Relaxed structures: Bi3Pt on amorphous ZrO2

The learned potential PET-MAD made the oxide and the electrode by melting and quenching. DFT then relaxed the atoms toward forces of 0.1 eV/Å.

A periodic stack of oxide and electrode (Bi30O84Pt10Zr42), relaxed in r2SCAN:
166
Lattice="10.5 0 0 0 10.5 0 0 0 27.6209" pbc="T T T"
Zr 0.877 6.217 0.276
Zr 9.29 9.554 0.523
O 7.923 7.896 0.629
Zr 9.896 2.585 0.728
Zr 6.643 1.265 0.941
O 0.322 4.438 1.008
O 0.12 0.63 1.053
O 3.203 0.62 1.071
O 5.114 2.929 1.073
O 0.075 7.958 1.183
O 4.827 8.391 1.189
O 7.86 3.039 1.292
Zr 6.574 4.644 1.645
O 4.719 5.825 1.681
O 7.609 10.075 1.674
O 2.502 2.983 1.898
O 1.974 6.228 2.108
Zr 6.752 8.238 2.215
Zr 1.664 0.352 2.395
O 2.395 8.946 2.361
O 7.455 6.208 2.596
Zr 3.672 7.339 2.681
O 10.323 2.66 2.845
O 5.77 1.147 2.88
Zr 4.23 2.666 3.137
Zr 1.196 4.292 3.079
Zr 0.752 7.782 3.283
O 10.332 5.913 3.367
O 0.154 9.773 3.392
O 5.824 4.046 3.495
O 5.266 7.871 3.783
O 2.696 1.201 3.92
O 7.781 8.436 3.932
O 8.361 0.938 4
O 3.077 4.25 4.049
Zr 8.597 6.403 4.353
O 2.469 7.367 4.439
Zr 9.463 2.595 4.806
O 8.442 4.442 4.772
Zr 6.473 0.962 4.893
O 0.738 3.711 5.026
O 10.016 7.859 5.045
Zr 9.31 9.906 5.025
O 4.827 2.256 5.099
Zr 6.303 4.23 5.461
O 4.966 10.161 5.515
Zr 6.094 8.274 5.611
O 6.938 6.357 5.66
Zr 3.209 0.717 5.819
O 10.143 1.001 5.848
O 7.359 2.501 5.891
O 7.462 9.824 6.024
Zr 2.723 4.13 6.098
O 2.176 9.614 6.332
O 4.662 4.61 6.439
Zr 2.685 7.647 6.452
O 4.587 7.707 6.757
O 2.697 2.287 6.919
O 2.035 5.815 6.913
Bi 9.214 4.997 9.19
Bi 0.497 0.448 9.455
Bi 2.653 8.541 9.709
Bi 4.22 2.208 9.985
Bi 5.563 9.845 10.05
Bi 8.728 9.109 10.161
Bi 6.767 6.263 10.557
Bi 3.578 5.799 10.958
Bi 0.471 6.515 11.034
Bi 9.574 2.69 11.11
Pt 2.464 0.238 11.344
Bi 6.489 3.204 11.922
Bi 2.095 2.749 12.349
Pt 5.012 0.883 12.384
Bi 7.992 8.035 12.951
Bi 4.854 8.628 12.986
Bi 1.279 9.479 13.481
Pt 10.477 7.054 13.743
Bi 7.399 0.683 13.988
Bi 9.76 4.362 14.067
Bi 2.515 5.849 14.314
Bi 6.136 5.166 14.697
Bi 3.903 1.47 14.995
Pt 1.585 3.27 15.124
Pt 3.406 9.18 15.139
Bi 10.486 1.062 15.264
Pt 4.393 6.771 16.142
Bi 9.182 7.823 16.156
Pt 1.409 7.461 16.333
Pt 8.411 5.186 16.36
Bi 7.457 2.535 16.465
Bi 5.862 9.187 16.617
Pt 4.894 3.598 16.724
Bi 0.512 5.022 17.19
Pt 3.425 10.405 17.651
Bi 2.506 2.612 17.791
Bi 6.16 5.709 17.945
Bi 0.723 9.886 17.91
Bi 3.142 7.794 18.375
Bi 5.452 1.459 18.59
O 6.465 3.543 20.554
O 4.535 5.71 20.8
O 5.304 0.493 21.046
O 8.3 5.65 21.041
O 3.305 2.451 21.245
O 0.879 7.514 21.2
O 1.709 5.084 21.349
Zr 6.432 6.571 21.321
O 6.887 8.476 21.277
O 7.979 1.505 21.516
Zr 4.832 3.755 21.624
Zr 10.257 5.829 21.554
O 10.138 3.658 21.654
O 1.361 0.863 21.847
Zr 8.047 3.429 21.862
Zr 2.998 6.748 21.874
O 2.83 9.036 21.886
Zr 0.686 9.455 21.887
Zr 3.565 0.421 22.048
Zr 6.951 10.398 22.054
Zr 1.609 3.179 22.266
O 9.185 9.569 22.277
O 6.388 4.961 22.746
O 4.93 7.285 22.67
O 3.39 4.45 23.019
O 5.564 2.639 23.321
O 10.009 6.052 23.442
O 5.235 10.199 23.503
O 2.565 6.827 23.832
O 3.028 1.299 23.852
O 8.427 3.398 23.936
O 0.663 9.024 23.901
O 7.606 0.417 24.16
O 1.178 3.599 24.263
Zr 9.086 9.497 24.305
Zr 5.338 8.216 24.365
O 7.416 8.192 24.427
Zr 6.093 4.33 24.688
O 10.105 0.785 24.912
Zr 4.999 1.39 24.93
Zr 2.789 4.887 24.916
Zr 9.731 4.941 25.12
O 7.706 5.515 25.129
O 4.735 5.874 25.173
O 3.683 9.022 25.24
Zr 1.87 8.1 25.31
Zr 1.566 1.121 25.411
Zr 8.428 1.922 25.378
O 4.142 3.347 25.493
O 6.518 2.553 25.812
O 1.171 6.056 25.764
O 3.509 1.11 26.307
O 9.247 8.804 26.255
O 9.484 3.336 26.402
Zr 7.742 7.157 26.385
O 5.727 7.866 26.393
O 1.619 9.869 26.416
O 9.505 6.117 26.812
O 1.355 2.37 26.951
O 5.62 0.234 27.128
O 3.022 4.883 27.17
O 2.771 7.59 27.228
O 8.471 1.017 27.333
Zr 4.576 6.392 27.332
O 6.474 5.527 27.429
Zr 3.783 9.704 27.389
Zr 3.261 2.809 27.605

A periodic stack of oxide and electrode (Bi30O84Pt10Zr42), relaxed in r2SCAN:
166
Lattice="10.5 0 0 0 10.5 0 0 0 27.6453" pbc="T T T"
Zr 6.968 5.892 0.099
Zr 2.078 3.467 0.344
O 5.899 10.073 0.319
Zr 7.181 1.362 0.374
O 3.038 1.616 0.542
Zr 9.433 3.716 0.598
O 0.64 5.065 0.92
O 2.985 6.83 1.251
O 0.368 2.503 1.422
O 0.212 7.658 1.395
Zr 9.157 9.208 1.401
O 7.814 3.143 1.617
O 8.696 5.532 1.594
Zr 2.097 8.845 1.753
O 3.412 3.798 1.886
O 5.941 5.457 1.893
O 5.797 1.586 1.978
O 0.473 10.101 2.044
O 8.504 0.588 2.233
O 3.51 10.213 2.432
Zr 3.89 1.795 2.509
Zr 3.915 5.695 2.662
O 8.123 8.188 2.684
Zr 0.095 6.092 2.804
Zr 10.472 1.307 3.069
Zr 7.46 4.746 3.124
O 1.96 1.876 3.529
O 2.38 8.222 3.63
O 1.824 5.377 3.651
O 4.751 7.24 3.691
O 6.081 9.963 3.675
Zr 7.129 1.273 3.765
O 6.292 3.323 3.875
O 9.372 5.034 4.035
O 8.993 2.349 4.072
Zr 4.24 9.284 4.227
O 10.414 7.435 4.373
O 4.321 1.374 4.514
Zr 7.291 8.485 4.49
O 4.179 4.731 4.571
O 7.15 6.236 4.683
O 8.293 10.248 4.812
O 0.373 0.44 5.011
Zr 2.277 1.329 5.424
Zr 2.127 4.62 5.569
Zr 1.6 7.834 5.556
O 2.878 9.832 5.623
Zr 5.296 3.135 5.69
Zr 5.131 6.375 5.684
O 5.559 8.395 5.717
O 7.004 1.994 5.83
O 0.769 3.054 5.766
Zr 9.204 6.145 5.819
Zr 9.182 2.657 6.106
O 3.141 6.579 6.117
O 8.476 8.052 6.215
O 3.271 2.941 6.314
O 0.702 5.917 6.271
Zr 9.598 9.912 6.334
O 5.675 4.748 6.729
O 8.758 4.453 6.762
O 0.635 8.82 6.924
O 9.341 1.092 7.328
Bi 6.304 7.847 8.881
Bi 2.907 4.843 9.483
Bi 1.294 0.836 9.705
Bi 6.885 5.036 9.85
Bi 9.681 7.424 10.093
Bi 2.367 7.884 10.324
Pt 4.732 6.523 10.779
Bi 9.101 10.408 10.754
Bi 0.471 4.524 11.466
Bi 6.786 8.019 11.865
Pt 8.438 5.803 12.014
Bi 2.887 1.164 12.198
Pt 0.175 1.857 12.191
Bi 3.849 4.424 12.409
Bi 8.149 3.042 12.659
Bi 2.326 8.244 13.736
Pt 1.633 5.445 13.794
Bi 9.666 9.91 13.754
Pt 1.458 0.588 14.512
Bi 9.857 6.823 14.463
Bi 6.913 5.429 14.615
Bi 0.323 3.176 14.713
Bi 6.942 0.728 14.89
Bi 5.319 8.543 15.006
Bi 3.924 1.488 15.508
Pt 8.108 3.171 15.586
Bi 3.879 5.135 15.79
Pt 2.948 9.519 16.22
Pt 1.683 6.788 16.293
Bi 0.014 0.906 17.041
Pt 5.912 6.773 17.01
Bi 7.257 9.129 17.609
Pt 3.951 3.159 17.728
Bi 8.239 5.115 17.678
Bi 10.344 8.402 17.685
Bi 1.417 4.435 17.796
Bi 6.704 2.248 17.865
Bi 3.466 7.764 18.162
Bi 2.73 0.82 18.429
Bi 5.465 4.991 19.045
O 8.046 9.06 20.493
O 4.616 9.759 20.529
O 0.756 5.451 20.732
O 5.7 2.853 21.21
O 1.474 8.493 21.164
O 8.549 3.713 21.325
Zr 9.865 8.813 21.313
O 3.365 4.857 21.353
Zr 2.278 6.493 21.54
Zr 6.366 9.493 21.469
O 9.896 0.215 21.818
Zr 3.098 9.738 21.821
O 9.187 6.84 21.941
Zr 9.877 4.93 22.02
O 2.893 1.399 22.207
Zr 4.045 3.222 22.157
O 3.74 7.751 22.35
O 7.116 0.515 22.579
Zr 7.026 3.401 22.611
O 6.575 7.913 22.71
O 4.781 9.895 23.144
O 5.531 4.681 23.25
O 1.544 6.395 23.426
O 9.593 8.813 23.497
Zr 9.033 0.404 23.598
O 1.71 9.923 23.583
O 0.272 4.023 23.694
O 8.306 4.931 23.73
O 5.326 2.412 23.84
Zr 8.288 7.037 23.829
O 2.955 3.452 24.036
Zr 1.953 1.359 24.059
O 8.022 2.292 24.093
Zr 4.903 7.833 24.058
Zr 5.903 0.591 24.414
O 10.46 1.503 24.554
Zr 1.035 8.214 24.701
Zr 1.769 4.86 24.884
O 9.939 6.721 25.024
O 7.631 10.104 24.989
Zr 9.307 3.466 25.133
O 4.204 6.056 25.08
O 3.034 8.225 25.121
Zr 4.904 4.056 25.193
O 6.816 7.326 25.166
O 3.308 0.959 25.394
O 5.191 9.422 25.577
O 0.664 3.648 26.287
O 1.661 6.358 26.314
O 5.787 1.572 26.411
O 3.252 4.186 26.541
O 6.249 4.511 26.54
O 0.331 8.626 26.483
Zr 6.952 8.929 26.611
O 8.899 5.058 26.701
Zr 3.537 7.175 26.85
O 8.643 2.431 26.858
Zr 4.153 0.253 27.091
Zr 10.247 6.701 27.111
O 5.535 7.266 27.421
O 8.35 10.222 27.499
O 8.32 7.606 27.563
O 3.077 9.074 27.608

A periodic stack of oxide and electrode (Bi30O84Pt10Zr42), relaxed in r2SCAN:
166
Lattice="10.5 0 0 0 10.5 0 0 0 27.4266" pbc="T T T"
Zr 4.136 0.685 0.003
O 2.503 2.289 0.085
Zr 3.501 4.205 0.233
O 5.168 5.502 0.173
Zr 7.175 9.615 0.159
Zr 7.144 2.306 0.306
O 9.002 3.401 0.28
O 5.038 2.606 0.549
O 1.207 8.295 0.462
O 0.398 0.89 0.825
O 9.173 8.983 0.847
O 8.238 0.755 1.05
O 2.349 5.705 0.975
O 7.485 6.128 1.177
O 2.824 10.423 1.22
O 5.724 0.315 1.287
O 10.211 5.976 1.608
Zr 5.515 6.892 1.637
O 0.782 3.45 1.69
O 4.13 8.31 1.864
O 6.815 8.514 2.054
Zr 2.024 1.744 2.186
O 7.14 3.181 2.179
O 3.424 3.712 2.345
Zr 9.213 3.924 2.349
Zr 2.039 8.768 2.257
Zr 8.737 7.307 2.437
Zr 9.591 0.137 2.475
Zr 5.328 2.617 3.006
Zr 1.788 4.976 2.959
O 1.195 0.086 3.119
O 3.85 1.177 3.097
O 10.289 8.603 3.133
Zr 5.048 9.881 3.105
O 9.606 2.105 3.251
O 2.007 6.999 3.34
O 8.325 5.402 3.41
O 5.456 6.281 3.482
O 6.212 0.975 3.877
O 0.042 4.489 4.054
O 3.264 9.259 4.069
O 1.833 2.398 4.219
O 8.609 10.259 4.183
O 8.288 7.53 4.548
O 5.255 3.502 4.764
O 2.596 5.087 4.88
O 5.897 9.097 4.878
Zr 2.19 0.266 5.081
Zr 5.963 7.063 5.2
Zr 10.461 2.628 5.279
Zr 9.059 5.622 5.27
Zr 2.338 7.183 5.325
Zr 9.869 8.929 5.352
Zr 7.165 0.08 5.557
O 0.184 0.64 5.617
O 0.116 6.873 5.673
O 8.752 3.655 5.876
O 1.46 8.97 5.894
Zr 3.156 3.345 5.971
O 4.189 7.116 6.038
O 3.431 1.337 6.122
O 7.074 5.657 6.171
Zr 6.431 3.608 6.424
O 6.872 1.7 6.646
O 8.425 9.392 6.623
O 1.274 3.281 6.657
O 4.649 3.821 7.252
Bi 0.528 5.448 8.674
Bi 1.553 1.035 9.133
Bi 8.899 0.763 9.703
Bi 9.113 7.737 9.694
Bi 4.652 2.111 9.856
Bi 7.709 4.212 9.999
Bi 5.526 8.591 10.158
Pt 0.452 9.567 10.682
Bi 0.755 3.432 10.981
Bi 4.74 5.097 11.003
Pt 6.573 0.529 11.053
Bi 1.489 7.07 11.089
Pt 7.346 6.626 11.391
Bi 2.993 10.36 11.676
Pt 8.713 2.45 11.855
Pt 3.36 2.888 12.253
Pt 6.922 4.468 12.857
Bi 6.599 8.841 12.934
Bi 9.99 0.287 13.042
Bi 5.79 2.031 13.219
Bi 9.409 7.275 13.274
Bi 2.499 4.934 14.052
Bi 9.322 3.868 14.286
Bi 2.432 1.605 14.551
Bi 3.999 8.323 14.97
Bi 5.532 4.964 15.166
Bi 7.814 0.291 15.509
Pt 4.827 0.477 15.466
Pt 10.345 6.2 15.678
Pt 8.108 2.75 16.636
Pt 6.117 7.169 16.661
Bi 1.445 8.146 16.785
Bi 0.086 1.431 16.955
Bi 1.64 4.539 17.005
Bi 5.341 2.593 17.134
Bi 8.639 8.294 17.079
Bi 8.275 5.291 17.293
Bi 5.406 9.593 17.778
Bi 3.804 6.612 18.064
Bi 7.999 0.957 18.708
O 1.338 6.443 20.343
O 4.534 1.294 20.739
O 2.27 9.781 20.72
O 6.692 3.729 20.835
O 3.733 4.496 20.791
O 9.723 8.513 21.009
O 6.323 9.486 21.081
Zr 4.27 9.882 21.185
Zr 2.977 6.211 21.44
O 0.456 1.654 21.474
Zr 4.85 3.075 21.502
Zr 0.544 10.126 21.516
O 9.479 4.813 21.595
O 4.302 7.718 21.744
Zr 0.008 6.663 21.755
O 6.86 6.634 21.958
Zr 7.842 8.703 21.978
Zr 7.529 4.726 22.221
Zr 0.058 3.248 22.519
O 1.293 4.976 22.706
O 1.54 7.589 22.753
O 8.868 10.315 22.873
O 5.927 4 23.246
O 9.092 7.268 23.224
O 3.917 10.355 23.151
O 3.733 2.651 23.276
O 3.78 5.705 23.383
O 1.248 10.181 23.369
O 8.826 2.856 23.455
Zr 5.387 6.929 23.471
O 6.411 1.207 23.783
O 6.774 8.71 23.852
Zr 2.491 1.129 24.113
O 1.256 2.791 24.2
Zr 8.386 1.002 24.387
Zr 2.353 4.694 24.499
O 4.176 8.21 24.543
Zr 2.068 8.369 24.536
O 6.919 6.135 24.687
Zr 5.346 9.989 24.67
Zr 5.417 2.826 24.762
Zr 8.558 7.714 25.095
O 4.167 1.203 25.385
O 2.077 6.514 25.441
O 0.158 8.152 25.548
O 3.907 3.992 25.633
O 2.006 10.179 25.74
O 10.032 1.317 25.785
O 8.643 9.705 25.751
O 6.811 3.626 26.08
O 6.854 0.92 26.193
O 9.219 6.106 26.279
O 1.223 4.402 26.395
O 7.073 7.758 26.649
O 5.123 9.569 26.61
Zr 7.192 5.586 26.681
Zr 0.039 9.88 26.742
Zr 0.342 2.691 27.078
Zr 0.672 6.425 27.143

A periodic stack of oxide and electrode (Bi30O84Pt10Zr42), relaxed in r2SCAN:
166
Lattice="10.5 0 0 0 10.5 0 0 0 27.8594" pbc="T T T"
O 6.525 4.302 0.04
Zr 7.745 9.158 0.035
O 8.575 0.512 0.145
Zr 4.097 10.005 0.056
O 9.099 3.582 0.195
Zr 8.158 5.758 0.158
Zr 7.258 2.287 0.294
Zr 4.644 6.303 0.448
O 2.65 6.549 0.618
O 0.389 1.795 0.967
O 8.82 7.73 1.1
O 4.417 8.342 1.222
O 1.045 4.269 1.261
O 0.441 9.559 1.305
O 3.107 0.497 1.444
O 5.707 1.88 1.651
O 3.944 4.65 1.693
O 6.672 9.535 1.871
O 6.07 6.51 2.037
O 0.715 7.043 2.003
O 8.507 5.102 2.097
O 8.115 2.239 2.227
Zr 9.783 3.418 2.218
Zr 2.074 5.546 2.409
Zr 1.401 0.686 2.466
Zr 4.42 2.914 2.806
Zr 5.446 8.204 2.968
Zr 9.957 8.353 2.988
Zr 7.102 0.681 3.146
O 8.918 10.146 3.308
O 2.651 2.122 3.476
O 0.069 2.004 3.565
Zr 7.221 5.564 3.567
O 3.485 7.377 3.599
O 0.297 4.614 3.668
O 5.694 4.176 3.86
O 0.951 9.786 3.943
O 8.464 7.235 3.993
O 2.932 4.603 4.231
O 5.459 1.609 4.254
O 6.274 9.545 4.381
O 5.963 6.894 4.709
O 0.515 7.307 4.671
Zr 1.309 3.18 4.887
O 8.181 4.458 4.947
O 7.953 1.506 4.984
Zr 2.337 8.274 5.003
Zr 9.753 0.565 5.088
Zr 4.303 5.712 5.301
Zr 9.876 5.731 5.43
Zr 6.454 3.008 5.622
O 3.418 9.848 5.559
Zr 7.612 8.188 5.882
O 0.677 1.644 6.007
O 9.117 9.454 6.028
Zr 5.239 10.492 5.955
O 3.088 6.941 6.243
O 0.629 4.511 6.256
O 5.282 4.48 6.425
O 8.626 6.688 6.681
O 5.625 1.69 6.856
O 6.224 9.1 6.967
Bi 7.677 3.423 8.537
Bi 10.134 1.663 9.061
Bi 8.787 6.038 9.586
Bi 8.688 9.433 9.769
Pt 7.728 1.406 10.585
Bi 5.32 0.081 10.906
Bi 1.912 2.947 11.034
Bi 5.838 3.494 10.957
Bi 1.046 9.488 11.395
Bi 6.416 7.37 11.59
Pt 7.855 4.965 12.02
Bi 0.074 5.905 12.152
Bi 9.59 2.538 12.276
Bi 3.385 6.021 12.39
Pt 9.216 8.402 12.388
Pt 1.628 1.091 13.062
Bi 7.484 10.374 13.082
Bi 4.284 1.791 13.71
Bi 3.004 9.268 14.154
Pt 9.297 4.439 14.279
Bi 6.41 5.4 14.305
Pt 3.843 4.43 14.54
Bi 10.376 10.346 14.812
Bi 1.213 3.228 15.003
Bi 9.469 7.177 15.087
Bi 6.066 8.427 15.447
Pt 4.679 0.317 16.071
Pt 1.327 8.433 16.174
Bi 8.339 3.004 16.422
Bi 2.642 6.05 16.44
Bi 4.749 3.005 16.843
Pt 0.15 1.478 17.126
Pt 8.071 8.136 17.443
Bi 2.434 10.444 17.721
Bi 5.522 6.708 17.977
Bi 1.598 3.564 18.104
Bi 8.4 5.506 18.302
Bi 5.945 9.838 18.352
Bi 0.183 7.73 18.574
Bi 9.159 10.382 18.779
O 7.834 2.576 21.238
O 0.983 10.322 21.202
O 1.031 3.324 21.254
O 5.963 7.63 21.298
O 8.318 5.988 21.442
O 6.186 0.096 21.549
O 3.468 1.599 21.582
O 0.783 6.901 21.649
Zr 8.026 0.664 21.837
O 5.444 4.616 21.849
O 3.446 8.481 21.816
Zr 7.488 4.262 22.105
Zr 1.316 1.574 22.156
Zr 1.421 8.74 22.232
Zr 0.817 5.039 22.281
Zr 4.556 6.712 22.312
Zr 7.657 7.553 22.333
O 2.961 5.163 22.493
O 8.8 9.263 22.478
Zr 4.407 10.387 22.461
Zr 4.048 3.291 22.616
O 9.883 1.499 22.882
O 9.4 4.403 23.245
O 2.529 10.26 23.491
O 6.2 6.664 23.645
O 2.221 2.698 23.696
O 4.779 1.59 23.816
O 7.636 0.696 23.913
O 7.075 3.527 23.948
O 1 5.546 24.241
O 3.716 7.288 24.188
O 8.735 7.328 24.229
O 0.669 8.801 24.18
O 5.245 9.457 24.159
Zr 8.919 2.402 24.489
O 4.297 4.085 24.527
Zr 9.219 9.425 24.622
Zr 9.584 5.681 25.044
Zr 2.832 5.622 25.094
Zr 2.699 8.987 25.218
Zr 5.996 0.634 25.339
Zr 5.83 7.697 25.434
O 9.785 0.698 25.49
Zr 3.17 2.266 25.492
O 10.061 3.621 25.609
Zr 6.081 4.082 25.734
O 7.311 9.239 25.704
O 3.75 0.289 25.947
O 7.785 5.318 25.922
O 7.441 2.228 26.067
O 1.907 7.154 26.08
O 4.834 5.807 26.277
O 5.017 2.451 26.415
O 2.399 4.086 26.41
O 1.486 1.69 26.55
O 4.307 8.377 26.527
O 9.748 8.88 26.73
O 10.077 6.045 27.085
O 1.869 9.461 27.089
Zr 0.663 3.417 27.293
O 5.989 0.113 27.39
Zr 0.11 0.25 27.356
O 6.69 7.288 27.385
Zr 0.83 7.661 27.844

A periodic stack of oxide and electrode (Bi30O84Pt10Zr42), relaxed in r2SCAN:
166
Lattice="10.5 0 0 0 10.5 0 0 0 27.24" pbc="T T T"
Zr 9.701 0.857 0.136
Zr 2.064 8.511 0.14
Zr 2.446 3.369 0.192
Zr 7.641 3.62 0.37
Zr 9.782 6.374 0.598
O 0.775 10.103 0.619
O 6.023 0.172 0.82
O 0.814 2.168 0.991
O 3.533 1.897 1.134
O 3.271 9.753 1.098
O 1.054 4.726 1.17
O 3.546 7.176 1.19
O 0.914 7.312 1.279
O 6.112 5.308 1.362
O 6.125 8.104 1.438
O 6.2 2.691 1.563
O 3.602 4.583 1.574
O 8.863 4.842 1.573
O 8.602 10.101 1.588
O 8.737 2.166 1.665
Zr 1.965 0.721 2.055
O 8.903 7.421 2.143
Zr 7.132 0.878 2.409
Zr 10.304 3.411 2.521
Zr 2.286 5.957 2.468
Zr 4.391 8.853 2.566
Zr 7.053 6.748 2.656
Zr 5.242 3.839 2.879
Zr 9.372 9.097 3.306
O 0.734 9.959 3.268
O 1.206 2.232 3.47
O 2.803 7.834 3.513
O 5.796 10.071 3.49
O 3.25 0.031 3.587
O 0.578 5.315 3.624
O 5.382 7.434 3.777
O 6.307 2.124 4.002
O 3.921 2.809 4.031
O 6.615 5.061 3.968
O 3.462 5.347 4.107
O 8.3 0.14 4.152
O 9.349 2.89 4.32
O 7.835 7.96 4.263
O 0.071 8.029 4.774
Zr 4.603 0.997 4.931
Zr 1.856 9.194 4.878
Zr 6.422 8.997 5.238
Zr 0.361 6.106 5.437
Zr 4.095 6.95 5.399
Zr 0.492 2.126 5.475
O 4.207 9.127 5.494
Zr 7.83 1.869 5.567
Zr 3.386 3.825 5.741
O 1.51 0.418 5.776
Zr 7.039 5.386 5.949
O 6.35 0.396 6.047
O 1.357 3.963 6.001
O 9.002 5.79 6.037
O 2.143 7.125 6.009
O 6.094 7.297 6.313
O 3.895 2.059 6.441
O 4.716 5.176 6.352
O 7.115 3.515 6.457
O 9.471 1.558 6.598
Bi 2.727 9.54 8.963
Bi 10.256 9.734 9.195
Bi 8.969 3.752 9.433
Bi 2.581 6.431 9.43
Bi 1.705 3.048 10.026
Bi 5.577 3.495 10.26
Pt 9.894 1.466 10.696
Pt 0.358 5.45 10.745
Pt 1.249 8.27 11.137
Bi 8.859 7.486 11.291
Bi 5.111 6.317 11.437
Pt 7.715 4.846 11.632
Bi 7.572 0.397 11.735
Bi 3.584 9.63 11.924
Bi 9.963 3.511 12.531
Bi 3.475 3.035 12.662
Bi 0.407 10.379 12.719
Pt 6.325 2.543 12.795
Bi 1.657 6.386 13.042
Pt 8.694 9.101 13.726
Pt 4.073 5.455 13.839
Bi 6.051 8.496 13.896
Pt 2.75 0.73 14.051
Bi 6.673 4.787 14.394
Bi 5.389 0.902 14.728
Bi 9.581 6.368 14.822
Bi 8.699 0.658 15.823
Bi 2.145 9.155 15.765
Pt 5.444 6.92 15.997
Bi 1.654 2.236 16.093
Pt 9.82 8.64 16.272
Bi 2.985 5.593 16.409
Bi 9.771 4.414 17.285
Bi 6.5 4.648 17.506
Bi 7.454 8.045 17.55
Bi 6.043 1.237 17.657
Bi 4.523 8.793 17.795
Bi 0.433 0.131 17.962
Bi 0.634 6.979 18.093
Bi 3.537 3.272 18.313
O 2.395 0.856 20.405
O 10.344 6.967 20.735
O 2.927 7.861 20.78
O 7.104 1.564 20.958
O 1.839 4.782 21.112
O 4.794 5.367 21.123
Zr 1.885 2.591 21.185
O 10.377 2.993 21.156
O 8.389 4.61 21.158
O 6.857 7.411 21.187
Zr 3.036 9.713 21.39
O 5.089 10.16 21.36
Zr 10.311 5.2 21.658
Zr 6.636 5.537 21.74
Zr 3.159 6.177 21.841
Zr 8.43 2.614 21.884
O 3.661 2.598 22.196
O 8.474 9.336 22.238
O 1.077 9.755 22.153
Zr 5.495 1.544 22.257
Zr 10.171 8.258 22.252
Zr 6.411 8.897 22.357
O 6.429 3.424 22.486
O 9.218 6.586 23.135
O 1.464 7.011 23.066
O 4.673 7.842 23.087
O 9.435 1.366 23.244
O 6.66 0.346 23.412
O 1.512 2.033 23.441
O 3.306 10.141 23.429
O 0.32 4.508 23.513
O 3.155 5.064 23.716
O 6.617 5.727 23.774
O 8.419 3.478 23.967
Zr 1.328 10.476 24.087
Zr 3.16 3.079 24.241
O 10.202 9.107 24.248
Zr 8.54 10.302 24.196
O 5.039 2.308 24.33
O 7.298 8.482 24.479
Zr 6.545 3.774 24.572
Zr 10.245 2.86 24.682
Zr 1.432 5.865 24.691
Zr 4.041 8.555 24.827
Zr 8.179 6.658 24.89
O 0.102 0.938 25.498
O 2.216 9.332 25.539
O 1.512 3.868 25.608
O 10.198 6.189 25.823
O 5.115 10.022 25.789
O 3.033 1.826 25.927
O 2.83 6.944 25.93
O 7.371 5.03 26.109
O 5.424 7.48 26.104
O 8.174 10.447 26.22
O 6.57 2.485 26.259
O 4.185 4.259 26.251
O 9.267 2.866 26.517
Zr 4.908 1.36 26.676
O 8.271 7.533 26.832
Zr 6.773 9.016 26.878
Zr 4.692 5.961 27.199
